Relaxed point defects in Ba3Nb6Si4O26 (P31m)

Each is one defect in a periodic cell, named by the atoms that it adds and removes. Nearby atoms may have rearranged, and its site needn't be the most stable one. Unless it was free, the lattice is the bulk crystal's, which may come from another functional.

O in place of one Nb atom (Ba9Nb17O79Si12, charge -1, atomic moments summing to 1.7 μB), loosely relaxed in r2SCAN:
117
Lattice="9.0224 0 -7.8255 -4.5112 7.8137 -7.8255 4.5112 7.8137 7.8255" pbc="T T T"
Nb 5.574 9.689 -13.553
Nb 5.549 5.921 -13.54
Nb 2.303 7.846 -13.541
O 5.823 5.607 -11.753
O 1.842 7.847 -11.802
O 5.828 10.033 -11.769
O 3.687 6.346 -10.097
O 3.687 9.282 -10.103
O 6.141 7.819 -9.957
Nb 5.535 5.966 -9.737
Nb 2.392 7.815 -9.724
Nb 5.534 9.68 -9.749
O 5.12 3.973 -9.583
O 5.15 11.67 -9.607
O 7.536 5.436 -9.492
O 0.92 6.389 -9.532
O 0.91 9.236 -9.542
O 7.558 10.182 -9.537
O 2.701 7.802 -7.961
Ba 7.232 3.098 -7.862
Ba 8.068 7.878 -7.854
O 5.42 9.593 -7.862
Ba 7.265 12.487 -7.854
Ba 2.655 4.861 -7.758
O 5.411 6.083 -7.84
Ba -0.853 7.811 -7.792
Ba 2.644 10.749 -7.752
O 5.455 1.512 -6.253
O 0.814 6.326 -6.297
O 0.796 9.251 -6.312
O 7.566 10.113 -6.256
O 3.021 2.404 -6.212
O 9.544 3.833 -6.2
O 5.005 4.058 -6.173
O -1.568 5.345 -6.204
O 7.559 5.487 -6.209
O -1.564 10.293 -6.223
O 5.324 11.809 -6.175
O 9.541 11.805 -6.175
O 3.033 13.16 -6.197
O 5.331 14.352 -6.215
O -2.906 7.811 -5.777
O 8.186 1.45 -5.736
Nb 5.68 5.939 -5.714
O 5.88 7.813 -5.719
Nb 5.438 9.804 -5.708
O 8.163 14.222 -5.721
Si 4.498 2.634 -5.581
Si -0.079 5.186 -5.568
Si 9.048 5.234 -5.578
Si -0.06 10.419 -5.605
Si 8.998 10.384 -5.588
Si 4.536 13.083 -5.579
O 3.661 9.802 -5.547
O 3.536 6.096 -5.366
O 3.23 7.341 -4.826
O 2.083 7.346 -4.196
O 1.307 2.244 -3.962
O 4.506 2.587 -3.974
O -0.113 5.214 -3.968
O 9.02 5.273 -3.974
O -0.072 10.419 -4.003
O 9.016 10.373 -3.973
O 4.508 13.088 -3.968
O 5.914 5.563 -3.928
O 10.898 7.798 -3.939
O 5.918 10.086 -3.889
O 1.308 13.361 -3.941
Si 4.512 2.591 -2.363
Si -0.037 5.226 -2.359
Si 9.039 5.226 -2.358
Si -0.016 10.401 -2.398
Si 9.027 10.414 -2.362
Si 4.512 13.044 -2.36
O 3.697 9.203 -2.267
O 3.712 6.37 -2.195
O 6.16 7.807 -2.178
Nb 1.07 1.853 -1.954
Nb 5.615 9.688 -1.988
Nb 5.618 5.942 -1.919
Nb 2.419 7.804 -1.904
Nb 11.41 7.811 -1.923
O 0.922 9.179 -1.888
Nb 1.073 13.772 -1.931
O 0.558 3.849 -1.751
O 0.909 6.421 -1.816
O 0.587 11.758 -1.754
O 3.028 2.407 -1.738
O 5.07 3.978 -1.743
O 7.565 5.383 -1.711
O 9.927 6.415 -1.718
O 9.939 9.232 -1.732
O 7.565 10.232 -1.681
O 5.055 11.648 -1.74
O 3.033 13.236 -1.721
O 0.947 1.756 -0.077
O 2.563 7.818 -0.078
O 11.581 7.834 -0.069
O 5.484 9.557 -0.061
O 0.939 13.865 -0.06
Ba 2.715 4.694 -0.039
O 5.522 6.079 -0.047
Ba 8.085 7.848 -0.037
Ba 2.74 10.919 -0.032
O 5.01 4.011 1.614
O 0.942 6.394 1.583
O 0.974 9.252 1.6
O 5.006 11.607 1.645
Nb 5.622 5.906 2.095
O 3.708 6.412 2.092
Nb 2.347 7.811 2.131
O 6.157 7.796 2.073
O 3.702 9.203 2.104
Nb 5.607 9.679 2.064
O 3.687 6.378 5.594
O 6.137 7.809 5.636
O 3.684 9.246 5.583

O in place of one Nb atom (Ba9Nb17O79Si12, charge -3), loosely relaxed in r2SCAN:
117
Lattice="9.0224 0 -7.8255 -4.5112 7.8137 -7.8255 4.5112 7.8137 7.8255" pbc="T T T"
Nb 2.32 7.84 -13.58
Nb 5.567 5.918 -13.538
Nb 5.583 9.695 -13.547
O 1.854 7.854 -11.829
O 5.81 9.996 -11.756
O 5.788 5.647 -11.744
O 3.685 6.346 -10.104
O 3.696 9.293 -10.105
O 6.15 7.817 -9.92
Nb 2.396 7.814 -9.768
Nb 5.533 5.965 -9.701
Nb 5.545 9.674 -9.718
O 5.139 3.976 -9.595
O 0.925 6.389 -9.56
O 0.892 9.217 -9.584
O 5.224 11.672 -9.623
O 7.515 5.416 -9.502
O 7.57 10.163 -9.524
O 2.666 7.825 -8.001
Ba 7.231 3.099 -7.857
Ba 8.119 7.851 -7.853
Ba 7.306 12.506 -7.877
O 5.384 6.091 -7.821
O 5.376 9.609 -7.839
Ba 2.603 4.953 -7.662
Ba -0.732 7.807 -7.711
Ba 2.576 10.692 -7.708
O 5.441 1.505 -6.264
O 0.775 6.253 -6.347
O 0.787 9.345 -6.323
O 7.565 10.087 -6.26
O 3.021 2.424 -6.206
O 9.492 3.82 -6.194
O 5.042 4.049 -6.172
O -1.613 5.273 -6.179
O 7.516 5.494 -6.203
O 9.939 6.367 -6.216
O -1.602 10.349 -6.202
O 9.498 11.817 -6.176
O 3.056 13.095 -6.173
O 5.307 14.361 -6.215
O 5.414 11.828 -6.148
O 8.179 1.446 -5.756
O -2.898 7.811 -5.787
Nb 5.591 5.968 -5.652
O 5.857 7.828 -5.711
Nb 5.454 9.814 -5.674
O 8.153 14.221 -5.75
Si 4.503 2.64 -5.589
Si -0.078 5.172 -5.595
Si 8.99 5.223 -5.572
Si 8.989 10.388 -5.59
Si -0.067 10.455 -5.623
Si 4.562 13.067 -5.571
O 3.691 9.908 -5.483
O 3.585 6.045 -5.295
O 3.163 7.37 -4.789
O 4.507 2.605 -3.979
O -0.144 5.172 -3.977
O 8.993 5.24 -3.966
O 2.034 7.172 -3.955
O 10.912 7.795 -3.979
O 8.997 10.387 -3.974
O -0.115 10.49 -4.007
O 4.527 13.067 -3.959
O 1.329 2.222 -3.946
O 5.989 5.578 -3.885
O 5.967 10.08 -3.865
O 1.337 13.372 -3.928
Si 4.513 2.602 -2.367
Si -0.05 5.22 -2.375
Si 9.057 5.21 -2.352
Si -0.015 10.412 -2.409
Si 9.03 10.422 -2.362
Si 4.524 13.026 -2.352
O 6.211 7.802 -2.165
O 3.729 9.193 -2.245
O 3.776 6.353 -2.089
Nb 2.417 7.784 -2.035
Nb 11.42 7.819 -1.983
Nb 5.641 9.675 -1.963
Nb 1.082 1.861 -1.935
Nb 5.658 5.934 -1.903
O 0.947 9.203 -1.92
Nb 1.097 13.782 -1.929
O 0.549 3.846 -1.751
O 0.86 6.413 -1.771
O 9.949 9.238 -1.754
O 3.029 2.447 -1.736
O 5.102 3.969 -1.735
O 7.609 5.345 -1.658
O 9.942 6.417 -1.745
O 7.584 10.238 -1.658
O 5.064 11.638 -1.72
O 0.57 11.772 -1.744
O 3.042 13.21 -1.717
O 0.935 1.758 -0.069
O 2.467 7.764 -0.1
O 11.562 7.83 -0.102
O 5.507 9.524 -0.051
O 0.935 13.868 -0.064
Ba 2.688 4.761 -0.036
O 5.614 6.095 -0.018
Ba 8.099 7.849 -0.045
Ba 2.729 10.86 -0.036
O 4.964 4.083 1.622
O 0.979 9.276 1.603
O 4.966 11.539 1.669
Nb 5.653 5.908 2.095
O 3.731 6.431 2.086
Nb 2.36 7.793 2.053
O 6.199 7.793 2.088
O 3.718 9.171 2.083
Nb 5.613 9.682 2.079
O 3.709 6.395 5.576
O 3.701 9.247 5.569
O 6.168 7.817 5.652

O in place of one Nb atom (Ba9Nb17O79Si12, charge -5), loosely relaxed in r2SCAN:
117
Lattice="9.0224 0 -7.8255 -4.5112 7.8137 -7.8255 4.5112 7.8137 7.8255" pbc="T T T"
Nb 5.611 5.941 -13.626
Nb 2.346 7.827 -13.613
Nb 5.619 9.732 -13.599
O 5.703 5.589 -11.811
O 1.939 7.817 -11.825
O 5.735 10.064 -11.789
O 3.617 6.362 -10.065
O 3.627 9.263 -10.07
O 6.124 7.806 -10.027
Nb 5.51 5.946 -9.789
Nb 5.518 9.671 -9.767
O 7.351 5.144 -9.714
Nb 2.338 7.819 -9.738
O 0.813 6.482 -9.561
O 0.787 9.113 -9.591
O 7.406 10.364 -9.623
O 4.895 3.996 -9.51
O 4.956 11.636 -9.528
Ba 7.216 3.066 -7.898
O 5.48 6.085 -7.909
O 2.553 7.827 -7.909
Ba 8.157 7.843 -7.878
O 5.436 9.537 -7.895
Ba 7.227 12.574 -7.904
Ba 2.728 4.71 -7.811
Ba -0.901 7.816 -7.812
Ba 2.724 10.952 -7.791
O 5.425 1.43 -6.252
O 7.542 5.382 -6.257
O 7.522 10.258 -6.25
O 9.593 3.851 -6.198
O 5.072 3.986 -6.199
O 0.932 6.404 -6.201
O 0.918 9.199 -6.178
O 5.08 11.65 -6.198
O 9.563 11.809 -6.199
O 5.442 14.205 -6.243
O 0.631 3.861 -6.057
O -1.46 5.411 -6.148
O 9.902 6.436 -6.098
O 9.906 9.25 -6.066
O -1.453 10.221 -6.125
O 0.66 11.741 -5.967
O 8.218 1.431 -5.809
O 6.168 7.823 -5.798
O 8.212 14.226 -5.828
Nb 5.606 5.947 -5.739
O 3.73 6.383 -5.688
O -2.881 7.828 -5.744
O 3.71 9.257 -5.667
Nb 5.582 9.69 -5.725
Si 4.491 2.59 -5.61
Si 8.994 5.218 -5.554
Si 4.509 13.047 -5.596
Si 0.021 5.248 -5.512
Nb 2.32 7.806 -5.55
Si 0.023 10.354 -5.467
Si 8.964 10.455 -5.542
O 1.453 2.119 -3.955
O 4.489 2.547 -4.006
O 5.971 5.636 -3.982
O 5.924 10.001 -3.962
O 4.531 13.071 -3.991
O 1.437 13.527 -3.955
O 8.956 5.169 -3.946
O 0.013 5.356 -3.915
O 1.899 7.786 -3.872
O 10.914 7.756 -3.863
O 0.004 10.21 -3.871
O 8.907 10.488 -3.936
O 3.719 5.538 -2.498
Si 4.591 2.617 -2.394
O 3.658 9.934 -2.373
Si 4.593 13.002 -2.376
Si -0.095 5.202 -2.306
Si 8.972 5.237 -2.326
Si -0.046 10.393 -2.261
Si 8.938 10.394 -2.317
O 5.857 7.792 -2.164
Nb 1.189 1.882 -1.98
Nb 5.391 5.893 -1.994
Nb 11.452 7.824 -2.003
Nb 5.374 9.683 -1.973
Nb 1.18 13.753 -2.013
O 5.557 3.79 -1.887
O 0.506 3.755 -1.847
O 10.021 9.309 -1.776
O 5.485 11.785 -1.836
O 0.486 11.88 -1.847
O 3.112 2.612 -1.717
O 7.561 5.598 -1.667
O 10.026 6.328 -1.737
O 3.101 13.023 -1.732
O 7.541 10.005 -1.645
O 0.604 6.274 -1.399
O 0.733 9.377 -1.351
O 3.236 7.452 -0.973
Ba 2.536 4.996 -0.183
O 1.105 1.767 -0.059
Ba 8.05 7.796 -0.13
O 11.51 7.834 -0.073
Ba 2.579 10.736 -0.113
O 1.111 13.866 -0.065
O 5.363 5.797 -0.009
O 5.275 9.693 -0.008
O 2.773 7.858 0.263
O 7.551 5.446 1.599
O 7.534 10.195 1.571
O 6.083 7.812 1.895
Nb 5.522 5.923 2.013
Nb 5.544 9.691 2.042
Nb 2.328 7.865 2.099
O 3.686 6.346 2.28
O 3.682 9.313 2.354
O 3.808 9.189 5.637
O 3.803 6.449 5.653
O 6.32 7.819 5.71

O in place of one Nb atom (Ba9Nb17O79Si12, charge +2, atomic moments summing to 2.5 μB), loosely relaxed in r2SCAN:
117
Lattice="9.0224 0 -7.8255 -4.5112 7.8137 -7.8255 4.5112 7.8137 7.8255" pbc="T T T"
Nb 5.552 9.667 -13.614
Nb 5.566 5.905 -13.517
Nb 2.297 7.8 -13.48
O 5.852 10.091 -11.782
O 5.822 5.568 -11.735
O 1.853 7.832 -11.723
O 3.645 6.386 -10.008
O 6.126 7.811 -10.013
O 3.699 9.244 -10.022
Nb 5.571 9.668 -9.909
Nb 5.511 5.957 -9.746
Nb 2.338 7.836 -9.683
O 5.102 3.975 -9.588
O 5.121 11.647 -9.576
O 7.499 5.396 -9.514
O 0.864 6.437 -9.526
O 0.935 9.328 -9.528
O 7.55 10.188 -9.526
O 5.45 6.078 -7.855
Ba 8.051 7.79 -7.897
O 5.489 9.567 -7.884
Ba 7.202 3.126 -7.801
Ba 2.68 4.749 -7.786
Ba -0.933 7.805 -7.813
O 2.515 7.832 -7.849
Ba 2.715 10.883 -7.81
Ba 7.226 12.463 -7.804
O 5.418 1.428 -6.197
O 0.522 3.821 -6.164
O 9.564 3.832 -6.2
O 5.009 3.996 -6.205
O -1.5 5.447 -6.181
O 7.517 5.443 -6.164
O 0.912 9.258 -6.195
O 7.558 10.147 -6.214
O -1.507 10.185 -6.237
O 5.049 11.646 -6.212
O 5.422 14.213 -6.203
O 0.918 6.401 -6.137
O 9.572 11.78 -6.149
Nb 5.535 9.643 -5.942
O 8.187 1.417 -5.682
Nb 5.512 5.938 -5.712
O -2.93 7.81 -5.732
O 6.103 7.802 -5.735
O 3.681 9.23 -5.674
O 8.19 14.214 -5.675
Si 4.477 2.597 -5.575
Si 9.013 5.231 -5.591
O 3.661 6.433 -5.602
Si -0.039 10.431 -5.601
Si 9.029 10.356 -5.583
Si 4.494 13.028 -5.577
Si -0.027 5.218 -5.549
Nb 2.234 7.851 -5.513
O 4.461 2.599 -3.971
O 9.099 5.281 -3.981
O 5.854 10.121 -4.033
O 9.071 10.297 -3.97
O -0.062 10.463 -3.997
O 4.499 13.061 -3.973
O 1.244 2.258 -3.921
O -0.028 5.232 -3.937
O 5.761 5.535 -3.913
O 10.928 7.821 -3.889
O 1.263 13.344 -3.934
O 1.725 7.975 -3.822
Si 4.478 2.629 -2.365
Si 9.101 5.219 -2.378
Si -0.033 10.404 -2.405
Si 9.088 10.387 -2.362
Si 4.516 13.047 -2.368
Si -0.081 5.151 -2.349
O 3.676 6.624 -2.279
O 6.126 7.825 -2.254
Nb 5.731 9.749 -2.222
Nb 1.06 1.803 -1.941
Nb 5.732 5.935 -1.938
Nb 1.064 13.726 -1.911
O 4.963 4.064 -1.764
O 7.596 5.394 -1.757
Nb 11.432 7.794 -1.823
O 0.868 9.142 -1.803
O 3.868 9.46 -1.817
O 5.177 11.689 -1.77
O 3.009 2.381 -1.725
O 0.516 3.81 -1.691
O 9.946 6.408 -1.688
O 9.977 9.226 -1.678
O 7.612 10.211 -1.689
O 0.574 11.741 -1.722
O 3.031 13.187 -1.732
O 0.899 6.292 -1.618
O 3.052 7.599 -1.572
O 3.078 7.392 -0.286
O 5.544 6.107 -0.087
O 5.655 9.565 -0.069
O 0.962 1.721 -0.036
Ba 2.716 4.626 -0.022
Ba 8.086 7.829 0.021
O 11.612 7.814 0.009
Ba 2.691 10.977 -0.012
O 0.977 13.843 -0.036
O 5.033 4.004 1.587
O 7.516 5.433 1.626
O 0.933 6.406 1.564
O 0.966 9.205 1.556
O 7.499 10.179 1.619
O 3.681 9.174 1.939
Nb 5.583 5.917 2.115
O 3.667 6.41 2.075
O 6.091 7.807 2.13
Nb 5.563 9.69 2.121
Nb 2.296 7.783 2.206
O 3.69 9.219 5.617
O 3.687 6.357 5.65
O 6.141 7.784 5.658

O in place of one Nb atom (Ba9Nb17O79Si12, charge -2, atomic moments summing to 0.9 μB), loosely relaxed in r2SCAN:
117
Lattice="9.0224 0 -7.8255 -4.5112 7.8137 -7.8255 4.5112 7.8137 7.8255" pbc="T T T"
Nb 2.318 7.843 -13.557
Nb 5.569 5.918 -13.539
Nb 5.59 9.689 -13.548
O 1.841 7.854 -11.815
O 5.818 10.019 -11.76
O 5.811 5.618 -11.747
O 3.693 6.349 -10.099
O 3.69 9.284 -10.105
O 6.142 7.821 -9.943
Nb 2.391 7.814 -9.756
Nb 5.541 5.964 -9.729
Nb 5.533 9.684 -9.732
O 5.134 3.973 -9.592
O 0.923 6.386 -9.569
O 0.91 9.237 -9.57
O 5.172 11.674 -9.615
O 7.541 5.437 -9.508
O 7.561 10.177 -9.528
O 2.668 7.809 -7.982
Ba 7.238 3.097 -7.862
Ba 8.078 7.874 -7.871
Ba 7.279 12.496 -7.861
O 5.416 6.089 -7.835
O 5.405 9.59 -7.848
Ba 2.603 4.901 -7.717
Ba -0.713 7.81 -7.7
Ba 2.598 10.695 -7.696
O 5.449 1.513 -6.261
O 0.821 6.248 -6.349
O 0.814 9.326 -6.298
O 7.562 10.1 -6.258
O 3.017 2.414 -6.212
O 9.524 3.829 -6.195
O 5.015 4.058 -6.177
O -1.592 5.308 -6.191
O 7.553 5.499 -6.21
O -1.585 10.316 -6.218
O 5.35 11.816 -6.176
O 9.521 11.806 -6.169
O 3.031 13.138 -6.198
O 5.318 14.356 -6.217
O -2.896 7.81 -5.775
O 8.184 1.449 -5.744
Nb 5.668 5.945 -5.705
O 5.864 7.818 -5.706
Nb 5.438 9.814 -5.689
O 8.16 14.218 -5.727
Si 4.498 2.637 -5.589
Si -0.059 5.177 -5.609
Si 9.037 5.233 -5.578
Si -0.056 10.443 -5.625
Si 8.99 10.382 -5.586
Si 4.537 13.078 -5.588
O 3.67 9.833 -5.495
O 3.547 6.078 -5.356
O 3.195 7.343 -4.86
O 2.098 7.297 -4.161
O 1.326 2.222 -3.95
O 4.498 2.604 -3.98
O -0.113 5.174 -3.99
O 9.015 5.275 -3.973
O 9.007 10.37 -3.97
O -0.12 10.515 -4.01
O 4.498 13.071 -3.976
O 5.928 5.558 -3.925
O 10.884 7.793 -3.938
O 5.954 10.093 -3.883
O 1.312 13.371 -3.931
Si 4.51 2.599 -2.369
Si -0.034 5.217 -2.388
Si 9.042 5.226 -2.354
Si -0.025 10.421 -2.416
Si 9.029 10.414 -2.358
Si 4.511 13.034 -2.368
O 3.703 9.198 -2.272
O 3.719 6.378 -2.181
O 6.172 7.806 -2.197
Nb 5.622 9.682 -1.98
Nb 1.085 1.85 -1.934
Nb 5.627 5.943 -1.913
Nb 2.412 7.809 -1.925
Nb 11.42 7.81 -1.936
O 0.92 9.184 -1.941
Nb 1.089 13.775 -1.915
O 0.56 3.848 -1.752
O 0.908 6.418 -1.834
O 3.03 2.424 -1.734
O 5.071 3.983 -1.741
O 7.57 5.377 -1.706
O 9.927 6.418 -1.718
O 9.946 9.235 -1.733
O 7.572 10.23 -1.67
O 5.055 11.643 -1.739
O 0.586 11.759 -1.732
O 3.034 13.218 -1.722
O 0.928 1.761 -0.07
O 5.535 6.108 -0.051
O 2.531 7.827 -0.088
O 11.576 7.832 -0.074
O 5.492 9.528 -0.069
O 0.924 13.865 -0.053
Ba 2.709 4.706 -0.033
Ba 8.084 7.85 -0.036
Ba 2.741 10.906 -0.027
O 4.965 4.073 1.604
O 0.936 6.387 1.579
O 0.97 9.257 1.602
O 4.956 11.535 1.653
Nb 5.628 5.904 2.104
O 3.705 6.425 2.089
Nb 2.347 7.806 2.131
O 6.171 7.792 2.069
O 3.704 9.175 2.112
Nb 5.61 9.682 2.079
O 3.695 6.382 5.591
O 6.149 7.809 5.649
O 3.692 9.242 5.579

O in place of one Nb atom (Ba9Nb17O79Si12, charge -4, atomic moments summing to 0.8 μB), loosely relaxed in r2SCAN:
117
Lattice="9.0224 0 -7.8255 -4.5112 7.8137 -7.8255 4.5112 7.8137 7.8255" pbc="T T T"
Nb 5.595 5.93 -13.615
Nb 2.324 7.82 -13.566
Nb 5.595 9.706 -13.608
O 5.737 5.586 -11.804
O 1.922 7.803 -11.796
O 5.731 10.036 -11.804
O 3.64 6.349 -10.059
O 3.63 9.268 -10.059
O 6.132 7.812 -10.021
Nb 5.548 5.952 -9.785
Nb 5.538 9.669 -9.77
Nb 2.369 7.807 -9.716
O 7.408 10.366 -9.655
O 7.432 5.281 -9.648
O 0.807 9.1 -9.571
O 4.986 11.633 -9.555
O 4.984 3.989 -9.535
O 0.841 6.461 -9.538
Ba 7.234 3.104 -7.895
O 5.463 6.068 -7.896
O 2.584 7.812 -7.892
Ba 8.27 7.823 -7.927
O 5.446 9.552 -7.893
Ba 7.237 12.531 -7.893
Ba 2.723 4.693 -7.825
Ba -0.927 7.806 -7.829
Ba 2.741 10.928 -7.812
O 5.423 1.411 -6.25
O 7.566 5.411 -6.259
O 5.432 14.212 -6.253
O 3.029 2.397 -6.23
O 9.588 3.838 -6.194
O 5.091 3.974 -6.204
O -1.466 5.442 -6.157
O 0.94 6.396 -6.196
O 0.933 9.22 -6.194
O -1.471 10.176 -6.171
O 7.541 10.228 -6.236
O 5.101 11.649 -6.199
O 9.564 11.798 -6.181
O 3.041 13.222 -6.204
O 0.576 3.849 -6.084
O 9.971 6.405 -6.134
O 9.942 9.238 -6.074
O 0.568 11.77 -6.092
O 8.191 1.427 -5.792
Nb 5.6 5.948 -5.766
O -2.905 7.815 -5.767
O 6.171 7.816 -5.793
O 8.196 14.214 -5.796
O 3.735 6.386 -5.665
O 3.721 9.247 -5.667
Nb 5.591 9.68 -5.731
Si 4.509 2.585 -5.601
Si 9.016 5.223 -5.565
Nb 2.31 7.81 -5.553
Si 4.528 13.039 -5.592
Si 0.012 5.25 -5.511
Si 0.004 10.37 -5.522
Si 8.985 10.426 -5.534
O 1.421 2.168 -3.967
O 4.529 2.54 -3.996
O 9.004 5.215 -3.954
O 5.972 5.575 -3.998
O 5.907 10.02 -3.955
O 4.565 13.072 -3.988
O 1.34 13.475 -3.993
O 0.015 5.342 -3.912
O 1.882 7.805 -3.874
O -0.007 10.293 -3.923
O 8.943 10.443 -3.926
O 10.749 7.793 -3.827
Si 4.582 2.578 -2.38
O 3.693 5.669 -2.417
Si 4.579 13.019 -2.372
Si -0.022 5.235 -2.293
Si 8.995 5.236 -2.332
O 3.625 9.799 -2.327
Si -0.049 10.411 -2.307
Si 8.957 10.395 -2.305
Nb 5.43 5.871 -2.055
O 5.881 7.787 -2.145
Nb 1.145 1.877 -2.012
Nb 5.37 9.676 -1.991
Nb 1.133 13.764 -2.03
Nb 11.435 7.826 -1.917
O 0.479 3.749 -1.838
O 5.472 3.791 -1.822
O 5.383 11.762 -1.787
O 0.46 11.892 -1.849
O 3.068 13.09 -1.785
O 3.088 2.546 -1.743
O 7.576 5.554 -1.675
O 10.02 6.333 -1.703
O 9.993 9.286 -1.713
O 7.542 10.074 -1.635
O 0.776 6.258 -1.41
O 0.741 9.386 -1.427
O 3.245 7.389 -0.623
O 1.054 1.763 -0.082
Ba 2.606 4.812 -0.142
Ba 8.008 7.803 -0.139
O 11.576 7.824 -0.053
Ba 2.57 10.841 -0.144
O 1.066 13.852 -0.085
O 5.428 5.916 -0.041
O 5.329 9.636 0.001
O 2.525 8.19 0.148
Nb 5.572 5.925 1.965
O 6.125 7.809 1.955
Nb 5.564 9.697 2.015
O 3.672 6.439 2.142
Nb 2.322 7.83 2.263
O 3.696 9.222 2.344
O 3.755 6.455 5.598
O 3.759 9.191 5.589
O 6.271 7.817 5.669

O in place of one Si atom (Ba9Nb18O79Si11, charge +2), loosely relaxed in r2SCAN:
117
Lattice="9.0224 0 -7.8255 -4.5112 7.8137 -7.8255 4.5112 7.8137 7.8255" pbc="T T T"
Nb 5.579 5.947 -13.627
Nb 2.306 7.813 -13.558
Nb 5.6 9.688 -13.583
O 5.832 5.556 -11.76
O 1.956 7.807 -11.762
O 5.754 10.02 -11.778
O 3.745 6.387 -9.963
O 3.686 9.243 -10.044
Nb 5.595 5.846 -9.883
O 6.163 7.796 -9.902
Nb 5.59 9.581 -9.819
Nb 2.38 7.82 -9.736
O 5.099 3.932 -9.554
O 7.563 5.408 -9.564
O 7.486 10.31 -9.622
O 0.942 6.38 -9.511
O 0.931 9.238 -9.545
O 4.909 11.904 -9.507
O 5.44 9.81 -7.952
O 2.548 7.822 -7.865
Ba 7.242 3.155 -7.803
Ba 2.708 4.69 -7.826
O 5.625 5.981 -7.848
Ba -0.901 7.81 -7.822
Ba 8.146 7.78 -7.825
Ba 2.723 10.878 -7.824
Ba 7.182 12.519 -7.841
O 9.618 3.803 -6.278
O 5.456 1.448 -6.21
O 3.032 2.382 -6.188
O 5.059 4.003 -6.19
O -1.475 5.427 -6.192
O 0.952 6.378 -6.2
O 9.955 9.23 -6.167
O 0.943 9.254 -6.199
O -1.474 10.188 -6.203
O 7.546 10.191 -6.24
O 9.579 11.808 -6.194
O 5.093 11.671 -6.135
O 3.009 13.199 -6.082
O 5.386 14.23 -6.137
O 7.616 5.428 -6.004
Nb 5.61 5.98 -5.915
O 8.217 1.379 -5.848
O 6.131 7.84 -5.822
O 3.739 6.428 -5.705
O -2.877 7.798 -5.726
Nb 2.338 7.827 -5.714
O 3.719 9.217 -5.733
Nb 5.606 9.754 -5.719
O 8.209 14.22 -5.75
Si 4.518 2.613 -5.569
Si 0.012 5.202 -5.577
Si 0.005 10.433 -5.581
Si 9.015 10.415 -5.581
Si 9.138 5.184 -5.548
Si 4.506 13.036 -5.493
O 4.53 2.579 -3.968
O 9.679 4.872 -4.011
O 0.028 5.193 -3.971
O 5.914 5.51 -3.987
O 8.973 10.433 -3.977
O 0.021 10.467 -3.978
O 1.291 2.275 -3.921
O 10.953 7.709 -3.95
O 1.894 7.817 -3.934
O 5.823 10.071 -3.938
O 4.52 13.028 -3.897
O 1.251 13.327 -3.882
Si 4.543 2.606 -2.367
Si 0.021 5.197 -2.366
O 9.025 5.209 -2.423
Si 8.991 10.38 -2.376
Si -0.033 10.46 -2.375
Nb 5.495 5.978 -2.25
O 6.121 7.814 -2.29
Si 4.509 13.027 -2.298
O 3.649 6.399 -2.164
O 3.664 9.244 -2.203
Nb 11.454 7.871 -2.003
Nb 1.145 1.87 -1.931
O 9.598 6.297 -1.865
Nb 2.307 7.872 -1.93
Nb 5.56 9.66 -1.915
Nb 1.051 13.764 -1.917
O 5.065 4.009 -1.76
O 9.892 9.173 -1.79
O 3.063 2.385 -1.732
O 0.567 3.813 -1.718
O 0.931 6.374 -1.727
O 0.825 9.233 -1.744
O 7.525 10.226 -1.715
O 5.052 11.63 -1.679
O 0.578 11.795 -1.688
O 3.028 13.261 -1.681
O 6.915 5.636 -0.828
O 1.046 1.694 -0.063
O 5.725 6.13 -0.083
O 11.348 7.656 -0.127
O 2.469 7.887 -0.057
Ba 2.754 4.715 -0.046
Ba 8.092 7.885 0.005
O 5.512 9.483 -0.046
Ba 2.72 10.92 0.017
O 0.987 13.918 -0.015
O 5.058 4.011 1.601
O 0.975 6.373 1.58
O 5.071 11.62 1.617
O 3.759 6.435 1.927
Nb 2.357 7.808 2.072
O 3.703 9.221 2.115
Nb 5.604 9.687 2.117
Nb 5.633 5.907 2.166
O 6.134 7.806 2.165
O 6.108 7.805 5.609
O 3.657 6.356 5.659
O 3.671 9.253 5.685
